Relaxed structures: F-43m GaN(110) on Fm-3m CeO2(110)

3 cells of GaN(110) on 2 of CeO2(110), with [1-1-2] along [001]; the film is strained by −1.5% and −1.5% in the plane and +1.0% along its normal. The learned potential PET-MAD placed the film on the substrate, for up to three pairs of terminations. DFT then relaxed up to 6 Å on each side of the interface, with the rest of the substrate held and the rest of the film rigid, and the same atoms of each slab alone.

The interface (20 Ce, 36 Ga, 36 N and 40 O atoms), relaxed in r2SCAN+rVV10:
132
Lattice="0 5.4222 0 -7.6681 0 0 0 0 50.4" pbc="T T F"
O -3.834 1.415 6.651
O 0 1.415 6.651
O -3.843 3.987 6.655
O -0.008 3.987 6.655
Ce -5.75 2.706 6.779
Ce -1.916 2.706 6.779
Ce -3.833 5.419 8.415
Ce 0.001 5.419 8.415
O -5.748 1.36 8.526
O -1.915 1.36 8.526
O -5.751 4.057 8.527
O -1.917 4.057 8.527
O -3.833 1.354 10.443
O 0.001 1.354 10.443
O -3.835 4.06 10.441
O -0.001 4.06 10.441
Ce -5.751 2.711 10.487
Ce -1.917 2.711 10.487
Ce -3.834 0 12.351
Ce 0 0 12.351
O -5.751 1.355 12.351
O -1.917 1.355 12.351
O -5.751 4.067 12.351
O -1.917 4.067 12.351
O -3.834 1.355 14.268
O 0 1.355 14.268
Ce -5.751 2.711 14.268
Ce -1.917 2.711 14.268
O -3.834 4.067 14.268
O 0 4.067 14.268
Ce -3.834 0 16.185
Ce 0 0 16.185
O -5.751 1.355 16.185
O -1.917 1.355 16.185
O -5.751 4.067 16.185
O -1.917 4.067 16.185
O -3.834 1.355 18.102
O 0 1.355 18.102
Ce -5.751 2.711 18.102
Ce -1.917 2.711 18.102
O -3.834 4.067 18.102
O 0 4.067 18.102
O -5.711 1.364 19.948
Ce -7.661 0.001 20.006
Ce -3.856 0.009 20.01
O -1.898 4.059 19.973
O -1.968 1.344 20.066
O -5.756 4.074 20.089
O -7.529 1.36 21.808
Ce -1.882 2.661 21.933
O -3.679 4.044 21.927
Ce -5.801 2.776 22.009
O -0.093 4.051 21.98
O -4.067 1.349 22.066
O -1.884 1.052 23.366
O -5.645 4.48 23.584
Ce -3.648 5.308 23.75
Ce -7.643 0.009 23.842
O -1.976 3.918 24.222
O -6.64 1.856 24.28
Ga -6.573 2.716 25.963
N -7.42 4.426 26.036
N -2.336 0.663 26.118
N -4.699 2.759 26.115
Ga -1.662 4.304 26.13
Ga -4.078 1.098 26.538
Ga -1.575 1.632 27.637
N -7.33 1.73 27.572
Ga -6.778 5.311 27.623
N -2.246 3.436 27.722
Ga -4.163 3.572 27.742
N -4.858 5.349 27.782
Ga -6.734 2.592 29.237
N -2.236 0.781 29.293
N -4.806 2.626 29.324
N -7.358 4.419 29.269
Ga -1.608 4.379 29.297
Ga -4.167 0.815 29.381
N -7.348 1.71 30.872
Ga -1.604 1.684 30.89
Ga -4.17 3.503 30.914
N -2.243 3.503 30.903
Ga -6.737 5.301 30.88
N -4.809 5.315 30.926
Ga -4.168 0.787 32.499
N -2.241 0.801 32.499
Ga -6.724 2.594 32.499
N -4.797 2.609 32.499
N -7.353 4.416 32.499
Ga -1.612 4.402 32.499
N -7.353 1.705 34.104
Ga -1.612 1.69 34.104
Ga -4.168 3.498 34.104
N -2.241 3.513 34.104
Ga -6.724 5.305 34.104
N -4.797 5.32 34.104
Ga -4.168 0.787 35.709
N -2.241 0.801 35.709
Ga -6.724 2.594 35.709
N -4.797 2.609 35.709
N -7.353 4.416 35.709
Ga -1.612 4.402 35.709
N -7.353 1.705 37.315
Ga -1.612 1.69 37.315
Ga -4.168 3.498 37.315
N -2.241 3.513 37.315
Ga -6.724 5.305 37.315
N -4.797 5.32 37.315
Ga -4.168 0.787 38.92
N -2.241 0.801 38.92
Ga -6.724 2.594 38.92
N -4.797 2.609 38.92
N -7.353 4.416 38.92
Ga -1.612 4.402 38.92
N -7.347 1.712 40.528
Ga -1.606 1.698 40.501
Ga -4.162 3.505 40.501
N -2.235 3.519 40.528
Ga -6.718 5.312 40.501
N -4.791 5.327 40.528
N -2.243 0.795 42.121
N -4.799 2.603 42.121
N -7.355 4.41 42.121
Ga -4.159 0.796 42.163
Ga -6.715 2.604 42.163
Ga -1.603 4.411 42.163
Ga -6.597 0.054 43.521
Ga -1.485 1.861 43.521
Ga -4.041 3.669 43.521
N -7.345 1.708 43.759
N -2.232 3.516 43.759
N -4.788 5.323 43.759

The strained slab of F-43m GaN(110) alone (36 Ga and 36 N atoms), relaxed in r2SCAN+rVV10:
72
Lattice="0 5.4222 0 -7.6681 0 0 0 0 30.72" pbc="T T F"
N -2.223 0.82 6.506
N -4.779 2.627 6.506
N -7.335 4.435 6.506
Ga -4.033 0.971 6.738
Ga -6.589 2.778 6.738
Ga -1.477 4.586 6.738
N -7.346 1.709 8.143
Ga -1.593 1.711 8.104
Ga -4.149 3.518 8.104
N -2.233 3.517 8.144
Ga -6.706 5.326 8.104
N -4.79 5.324 8.143
N -2.225 0.818 9.744
N -4.781 2.625 9.744
N -7.338 4.433 9.744
Ga -4.152 0.804 9.763
Ga -6.708 2.612 9.763
Ga -1.596 4.419 9.763
Ga -1.601 1.702 11.345
Ga -4.157 3.51 11.345
Ga -6.713 5.317 11.345
N -7.342 1.716 11.351
N -2.23 3.523 11.352
N -4.786 5.331 11.352
Ga -4.156 0.8 12.949
N -2.229 0.815 12.949
Ga -6.713 2.608 12.949
N -4.785 2.623 12.949
N -7.342 4.43 12.949
Ga -1.6 4.415 12.949
N -7.342 1.719 14.555
Ga -1.6 1.704 14.555
Ga -4.156 3.511 14.555
N -2.229 3.526 14.555
Ga -6.713 5.319 14.555
N -4.785 5.334 14.555
Ga -4.156 0.8 16.16
N -2.229 0.815 16.16
Ga -6.713 2.608 16.16
N -4.785 2.623 16.16
N -7.342 4.43 16.16
Ga -1.6 4.415 16.16
N -7.342 1.719 17.765
Ga -1.6 1.704 17.765
Ga -4.156 3.511 17.765
N -2.229 3.526 17.765
Ga -6.713 5.319 17.765
N -4.785 5.334 17.765
Ga -4.156 0.8 19.37
N -2.229 0.815 19.37
Ga -6.713 2.608 19.37
N -4.785 2.623 19.37
N -7.342 4.43 19.37
Ga -1.6 4.415 19.37
N -7.335 1.726 20.978
Ga -1.594 1.711 20.951
Ga -4.15 3.519 20.951
N -2.223 3.533 20.978
Ga -6.706 5.326 20.951
N -4.779 5.34 20.978
Ga -4.147 0.81 22.614
N -2.231 0.809 22.572
Ga -6.703 2.617 22.614
N -4.787 2.616 22.572
N -7.343 4.424 22.572
Ga -1.591 4.425 22.614
Ga -6.585 0.068 23.971
Ga -1.473 1.875 23.971
Ga -4.029 3.682 23.971
N -7.333 1.722 24.209
N -2.221 3.529 24.209
N -4.777 5.336 24.209
